Relaxed surfaces of InZn2Bi3Cs3 (Pmmn)

Miller indices refer to the conventional cell with roughly a = 15.2 Å, b = 5.1 Å, c = 8.6 Å. A slab's termination, or an adsorbate's site, needn't be the most stable one. Unless it was free, the lattice is the bulk crystal's, which may come from another functional.

A (410) slab (36 Bi, 36 Cs, 12 In and 24 Zn atoms), relaxed in r2SCAN+rVV10 with the first 33 atoms held:
108
Lattice="8.5558 0 0 0 25.4789 0 0 0 36.7575" pbc="T T F"
Zn 8.536 8.594 15.825
Bi 1.511 21.395 15.907
Cs 5.712 21.357 15.856
Cs 2.844 24.889 16.321
Bi 7.045 24.851 16.269
Zn 0.02 12.173 16.352
Bi 1.54 2.992 16.852
Cs 5.651 2.992 16.852
In 0.05 15.731 16.852
Cs 2.844 6.573 17.383
Bi 7.045 6.612 17.434
Zn 0.02 19.29 17.352
Bi 1.511 10.067 17.796
Cs 5.712 10.106 17.848
Zn 8.536 22.868 17.879
In 8.505 0.948 18.379
Cs 2.904 13.687 18.379
Bi 7.016 13.687 18.379
Zn 8.536 4.506 18.879
Cs 5.712 17.268 18.91
Bi 1.511 17.307 18.961
Bi 7.045 20.762 19.323
Zn 0.02 8.084 19.406
Cs 2.844 20.801 19.375
In 0.05 11.643 19.906
Bi 1.54 24.382 19.906
Cs 5.651 24.382 19.906
Cs 2.844 2.485 20.437
Zn 0.02 15.201 20.406
Bi 7.045 2.523 20.488
Bi 1.511 5.978 20.85
Cs 5.712 6.017 20.902
Zn 8.536 18.779 20.933
In 0.203 13.637 9.177
Cs 5.776 3.011 9.331
Bi 1.503 3.154 9.524
Zn 0.067 5.258 9.739
Cs 2.742 7.55 9.88
Cs 5.964 11.098 10.173
Bi 6.952 7.205 10.306
Zn 0.477 16.065 10.46
Bi 1.582 11.204 10.809
In 8.029 24.597 10.842
Cs 6.042 18.368 11.274
Cs 3.279 14.519 11.504
Zn 0.194 1.966 11.577
Bi 6.976 14.586 11.59
Bi 1.614 18.108 11.744
Cs 2.634 21.853 11.781
In 8.537 9.13 12.148
Zn 8.307 5.582 12.267
Bi 7.045 22.038 12.269
Zn 0.067 12.613 12.744
Bi 1.532 25.414 12.955
Cs 5.355 25.446 13.052
Cs 2.927 3.576 13.231
Bi 6.97 3.35 13.273
Zn 0.052 16.202 13.326
In 0.076 19.854 13.713
Bi 1.542 7.103 13.767
Cs 5.522 7.127 13.907
Cs 2.911 10.645 14.345
Bi 7.057 10.63 14.298
Zn 8.535 23.351 14.252
Zn 8.542 1.442 14.844
Bi 1.529 14.117 14.829
Cs 5.675 14.151 14.937
In 8.507 5.04 15.347
Cs 2.953 17.796 15.339
Bi 7.03 17.793 15.282
Cs 2.952 9.582 21.447
In 8.503 22.334 21.433
Bi 7.044 9.511 21.501
Bi 1.591 13.264 21.932
Cs 5.568 13.281 21.868
Zn 8.519 0.388 21.976
Cs 2.986 16.759 22.38
Zn 8.535 3.908 22.503
Bi 7.08 16.688 22.463
Cs 5.611 20.257 22.875
Zn 8.373 11.459 23.017
Bi 1.57 20.293 22.954
In 0.107 7.483 23.078
Cs 2.923 23.873 23.414
Bi 6.975 23.914 23.498
Cs 5.47 1.849 23.807
Bi 1.452 1.829 23.927
Zn 0.134 14.729 24.011
Bi 6.954 5.405 24.325
In 0.09 18.202 24.526
Cs 2.885 5.283 24.662
Zn 0.015 21.938 24.764
Bi 1.86 8.797 25.125
Bi 7.09 12.633 25.27
Cs 5.82 8.817 25.527
Zn 0.218 10.698 25.47
Cs 2.994 12.73 25.632
Zn 8.369 25.454 25.567
Bi 1.622 16.132 25.869
In 8.365 3.393 25.968
Bi 6.891 19.838 26.366
Cs 6.275 16.045 26.651
Cs 2.905 19.583 26.756
Bi 1.561 23.429 26.811
Cs 5.636 23.433 27.256
Bi 6.841 1.421 27.364
Zn 0.009 21.494 27.382
Cs 2.417 1.44 27.967

A (412) slab (30 Bi, 30 Cs, 10 In and 20 Zn atoms), relaxed in r2SCAN+rVV10 with the first 36 atoms held:
90
Lattice="13.3182 0 0 2.3254 20.111 0 0 0 29.2429" pbc="T T F"
Zn 11.35 8.583 12.339
Cs 9.497 11.943 12.313
Bi 2.945 11.859 12.409
Bi 8.437 8.181 12.648
Cs 1.827 8.192 12.735
In 13.286 11.585 12.728
Zn 1.943 14.557 13.153
Bi 6.837 17.796 13.161
Cs 13.447 17.883 13.158
Cs 5.738 14.224 13.599
Bi 12.348 14.311 13.596
Zn 3.924 17.55 13.604
In 3.573 0.411 14.029
Cs 1.714 3.804 14.022
Bi 8.423 3.815 14.109
Bi 0.596 0.137 14.348
Cs 7.362 0.053 14.445
Zn 5.509 3.413 14.418
Zn 7.439 6.445 14.824
Cs 5.586 9.805 14.798
Bi 12.352 9.722 14.895
Bi 4.526 6.044 15.134
Cs 11.234 6.054 15.22
In 9.375 9.448 15.214
Zn 11.35 12.419 15.638
Bi 2.926 15.658 15.647
Cs 9.536 15.745 15.644
Cs 1.827 12.086 16.085
Bi 8.437 12.174 16.082
Zn 13.331 15.412 16.09
Cs 11.121 1.667 16.508
In 15.306 18.384 16.515
Bi 4.512 1.677 16.595
Bi 12.329 18.11 16.834
Zn 1.598 1.275 16.904
Cs 5.777 18.027 16.93
Cs 13.434 18.53 8.388
Bi 12.208 1.852 8.549
Cs 1.743 4.54 8.871
In 11.237 4.587 8.903
Bi 2.6 8.256 8.922
Cs 9.665 8.002 8.953
Zn 9.587 1.954 9.212
Bi 8.268 4.441 9.339
Cs 5.505 10.553 9.681
In 3.891 13.925 9.722
Cs 13.537 13.973 9.761
Zn 13.449 7.921 9.875
Bi 6.861 14.182 9.922
Bi 12.225 10.436 10.201
Zn 1.756 10.454 10.205
Cs 4.203 19.941 10.492
Bi 10.74 20.018 10.722
Cs 9.582 16.431 10.935
Zn 5.619 16.283 10.969
Bi 2.854 16.484 11.18
Cs 5.494 6.064 11.402
Zn 8.026 19.949 11.447
In 7.443 2.656 11.525
Bi 12.305 5.971 11.536
Bi 4.471 2.326 11.849
Zn 9.369 5.532 11.832
Cs 11.377 2.255 12.312
Cs 1.572 7.603 16.931
Zn 3.579 4.326 17.411
Bi 8.477 7.532 17.394
Bi 0.644 3.887 17.707
In 5.506 7.202 17.718
Cs 7.454 3.794 17.841
Zn 7.248 10.02 17.795
Bi 12.42 13.485 18.063
Cs 5.691 13.539 18.308
Zn 9.655 13.686 18.274
Bi 4.534 9.952 18.521
Cs 11.071 10.028 18.751
Bi 3.049 19.534 19.042
Zn 13.517 19.516 19.038
Bi 8.412 15.787 19.321
Zn 12.817 1.937 19.368
In 11.383 16.045 19.521
Cs 15.055 15.996 19.482
Cs 9.768 19.417 19.561
Bi 4.68 5.417 19.903
Zn 3.361 7.904 20.031
Bi 10.348 1.602 20.321
Cs 3.283 1.856 20.29
In 1.711 5.271 20.34
Cs 11.205 5.318 20.372
Bi 14.059 8.006 20.694
Cs 1.839 11.439 20.855

A (410) slab (24 Bi, 24 Cs, 8 In and 16 Zn atoms), relaxed in r2SCAN+rVV10 with the first 36 atoms held:
72
Lattice="8.5558 0 0 0 25.4789 0 0 0 31.1497" pbc="T T F"
Zn 8.536 12.683 12.771
Cs 5.712 25.445 12.802
Bi 1.511 0.005 12.853
Bi 7.045 3.46 13.215
Cs 2.844 3.499 13.267
Zn 0.02 16.261 13.298
Bi 1.54 7.08 13.798
Cs 5.651 7.08 13.798
In 0.05 19.82 13.798
Cs 2.844 10.662 14.329
Zn 0.02 23.378 14.298
Bi 7.045 10.7 14.38
Bi 1.511 14.156 14.742
Zn 8.536 1.478 14.825
Cs 5.712 14.194 14.794
In 8.505 5.036 15.325
Cs 2.904 17.776 15.325
Bi 7.016 17.776 15.325
Zn 8.536 8.594 15.825
Bi 1.511 21.395 15.907
Cs 5.712 21.357 15.856
Cs 2.844 24.889 16.321
Bi 7.045 24.851 16.269
Zn 0.02 12.173 16.352
Bi 1.54 2.992 16.852
Cs 5.651 2.992 16.852
In 0.05 15.731 16.852
Cs 2.844 6.573 17.383
Bi 7.045 6.612 17.434
Zn 0.02 19.29 17.352
Bi 1.511 10.067 17.796
Cs 5.712 10.106 17.848
Zn 8.536 22.868 17.879
In 8.505 0.948 18.379
Cs 2.904 13.687 18.379
Bi 7.016 13.687 18.379
In 0.59 13.851 9.397
Bi 1.48 3.372 9.483
Cs 5.647 3.536 9.463
Zn 0.058 5.486 9.569
Cs 2.755 7.662 9.95
Bi 6.985 7.42 10.204
Cs 5.952 11.176 10.246
Zn 0.355 16.354 10.534
Bi 1.49 11.279 10.718
Cs 5.939 18.527 11.32
Bi 6.985 14.68 11.421
Zn 0.308 2.052 11.549
Cs 3.318 14.709 11.557
Cs 2.496 22.019 11.745
Bi 1.681 18.225 11.784
Zn 8.442 5.609 12.109
In 8.537 9.179 12.227
Bi 7.105 21.936 12.457
Zn 8.5 4.553 18.759
Bi 1.715 17.349 18.817
Cs 5.716 17.088 19.235
Bi 6.987 20.808 19.273
Zn 8.495 8.282 19.445
Cs 2.919 21.003 19.54
Bi 1.4 24.32 19.761
Zn 0.058 18.959 19.968
In 0.236 11.84 20.155
Bi 6.87 2.615 20.401
Cs 5.152 6.046 20.537
Cs 6.056 24.328 20.473
Bi 1.519 6.171 20.676
Cs 2.554 2.304 20.848
Bi 6.97 9.594 21.384
Zn 8.184 4.564 21.54
Cs 2.721 9.674 21.85
In 7.777 7.084 22.675

A (410) slab (36 Bi, 36 Cs, 12 In and 24 Zn atoms), relaxed in r2SCAN+rVV10 with the first 36 atoms held:
108
Lattice="8.5558 0 0 0 25.4789 0 0 0 37.2576" pbc="T T F"
Zn 8.536 8.594 15.825
Bi 1.511 21.395 15.907
Cs 5.712 21.357 15.856
Cs 2.844 24.889 16.321
Bi 7.045 24.851 16.269
Zn 0.02 12.173 16.352
Bi 1.54 2.992 16.852
Cs 5.651 2.992 16.852
In 0.05 15.731 16.852
Cs 2.844 6.573 17.383
Bi 7.045 6.612 17.434
Zn 0.02 19.29 17.352
Bi 1.511 10.067 17.796
Cs 5.712 10.106 17.848
Zn 8.536 22.868 17.879
In 8.505 0.948 18.379
Cs 2.904 13.687 18.379
Bi 7.016 13.687 18.379
Zn 8.536 4.506 18.879
Cs 5.712 17.268 18.91
Bi 1.511 17.307 18.961
Bi 7.045 20.762 19.323
Zn 0.02 8.084 19.406
Cs 2.844 20.801 19.375
In 0.05 11.643 19.906
Bi 1.54 24.382 19.906
Cs 5.651 24.382 19.906
Cs 2.844 2.485 20.437
Zn 0.02 15.201 20.406
Bi 7.045 2.523 20.488
Bi 1.511 5.978 20.85
Cs 5.712 6.017 20.902
Zn 8.536 18.779 20.933
Cs 2.904 9.598 21.433
Bi 7.016 9.598 21.433
In 8.505 22.338 21.433
In 0.257 13.773 9.262
Cs 5.568 3.717 9.638
Cs 2.678 7.809 9.74
Zn 8.335 5.807 9.827
Bi 1.447 3.802 9.909
Bi 6.695 7.721 10.072
Cs 5.859 11.354 10.158
Zn 0.436 16.19 10.603
Bi 1.528 11.311 10.83
Cs 5.976 18.425 11.329
Cs 3.281 14.594 11.538
Bi 6.975 14.681 11.652
Cs 2.496 21.955 11.741
Zn 0.358 2.139 11.776
Bi 1.701 18.128 11.879
In 8.457 9.183 12.092
Zn 0.246 5.121 12.236
Bi 7.098 21.884 12.383
Cs 5.866 25.295 12.568
Zn 0.047 12.664 12.799
Bi 1.549 0.017 12.876
Bi 6.976 3.383 13.358
Zn 0.085 16.22 13.425
Cs 3.158 3.53 13.522
Bi 1.527 7.129 13.677
Cs 5.655 7.098 13.76
In 0.059 19.826 13.771
Zn 8.525 23.362 14.214
Cs 2.896 10.619 14.327
Bi 7.045 10.66 14.31
Zn 0.082 1.375 14.833
Bi 1.552 14.115 14.853
Cs 5.643 14.142 14.967
Bi 7.026 17.766 15.326
In 0.004 5.076 15.361
Cs 2.998 17.815 15.411
Bi 1.573 13.286 21.937
Cs 5.564 13.304 21.879
Zn 0.012 0.456 21.961
Cs 2.967 16.795 22.4
Bi 7.082 16.711 22.467
Zn 8.543 3.898 22.561
Cs 5.613 20.264 22.904
Bi 1.563 20.348 22.997
In 0.041 7.49 23.06
Zn 8.376 11.464 23.054
Cs 2.912 23.93 23.283
Bi 7 23.981 23.414
Bi 1.488 1.854 23.891
Cs 5.565 1.927 23.899
Zn 0.118 14.768 24.032
Bi 6.967 5.357 24.335
Cs 2.921 5.354 24.584
In 0.066 18.257 24.553
Zn 8.485 21.945 24.809
Bi 1.813 8.86 25.075
Bi 7.065 12.685 25.29
Zn 8.411 0.091 25.487
Cs 5.802 8.815 25.484
Zn 0.173 10.741 25.518
Cs 2.968 12.759 25.651
Bi 1.599 16.181 25.888
In 0.142 3.609 26.257
Bi 6.923 19.947 26.446
Cs 5.152 23.33 26.54
Cs 6.195 16.152 26.61
Bi 1.535 23.548 26.653
Cs 2.628 19.693 26.973
Bi 6.836 1.388 27.407
Zn 8.211 21.923 27.587
Cs 2.661 1.491 27.961
In 7.811 24.408 28.673

A (213) slab (30 Bi, 30 Cs, 10 In and 20 Zn atoms), relaxed in r2SCAN+rVV10 with the first 42 atoms held:
90
Lattice="17.5382 0 0 -8.6286 16.0399 0 0 0 30.155" pbc="T T F"
Zn 12.812 0.973 12.533
Cs 5.561 8.963 12.499
Bi 15.767 0.857 12.556
Cs 9.188 6.209 12.923
Zn 1.937 14.2 12.888
Bi -1.018 14.315 12.866
Cs 1.136 3.369 13.346
In -0.306 11.417 13.261
Bi 2.698 11.372 13.397
Bi 12.065 8.537 13.598
Cs 4.733 0.553 13.695
Zn -2.518 8.617 13.684
Zn 12.812 5.783 14.104
Cs 5.561 13.847 14.093
Bi -1.771 5.863 14.19
Bi 7.596 3.028 14.391
Cs 9.158 11.031 14.442
In 10.6 2.983 14.528
Bi 11.312 0.084 14.922
Zn 8.357 0.2 14.9
Cs 1.107 8.191 14.865
Bi -5.473 13.542 15.233
Cs 4.733 5.436 15.29
Zn -2.518 13.427 15.255
In -4.76 10.644 15.627
Cs 14.219 2.596 15.713
Bi -1.757 10.599 15.764
Bi 7.611 7.764 15.965
Zn 10.566 7.844 16.051
Cs -8.351 15.82 16.062
Zn 8.357 5.01 16.471
Cs 1.107 13.074 16.46
Bi 11.312 5.09 16.557
Bi 3.142 2.255 16.758
Cs 4.703 10.258 16.809
In 6.145 2.21 16.894
Cs -3.348 7.418 17.232
Bi -1.771 15.351 17.289
Zn -4.726 15.467 17.267
Zn 10.566 12.654 17.622
Bi 7.611 12.77 17.599
Cs 0.278 4.663 17.656
Cs 0.004 7.939 7.828
Bi 3.18 9.879 8.857
Cs 13.899 1.861 9.003
In 1.934 4.863 9.38
Bi -1.105 4.755 9.615
Zn 3.083 7.347 9.641
Cs 0.527 12.549 9.678
Bi 2.499 2.004 9.992
Zn -0.129 2.263 10.447
Cs 13.501 7.02 10.532
Bi 3.383 14.952 10.504
Cs 5.4 4.212 10.646
In 4.243 12.015 10.741
Bi 7.157 12.243 10.953
Zn 6.106 14.714 10.959
Cs -7.591 14.739 11.116
Cs 9.221 1.269 11.314
Bi -1.083 9.29 11.268
Zn 1.851 9.257 11.32
Zn -0.252 6.544 11.741
Bi 12.025 3.788 11.989
Cs -3.936 11.808 12.038
In 15.03 3.82 12.129
Bi 2.623 6.525 12.168
Bi 3.216 7.102 17.987
In 8.347 9.807 18.026
Cs 9.775 1.819 18.117
Bi 11.352 9.839 18.166
Zn 6.091 7.083 18.414
Zn 3.988 4.37 18.835
Cs -3.382 12.358 18.841
Bi 6.923 4.337 18.887
Cs 4.802 14.927 19.038
Bi 16.221 1.384 19.202
Zn 8.643 14.953 19.196
In 1.597 1.612 19.414
Cs 0.44 9.415 19.509
Cs 9.877 6.607 19.623
Zn 5.968 11.364 19.708
Bi -6.172 14.715 19.651
Bi 3.34 11.623 20.163
Cs 5.312 1.078 20.476
Zn 2.756 6.28 20.514
Bi 6.945 8.872 20.54
In 3.905 8.764 20.775
Cs 9.478 11.766 21.152
Bi 2.66 3.748 21.298
Cs 5.835 5.688 22.327
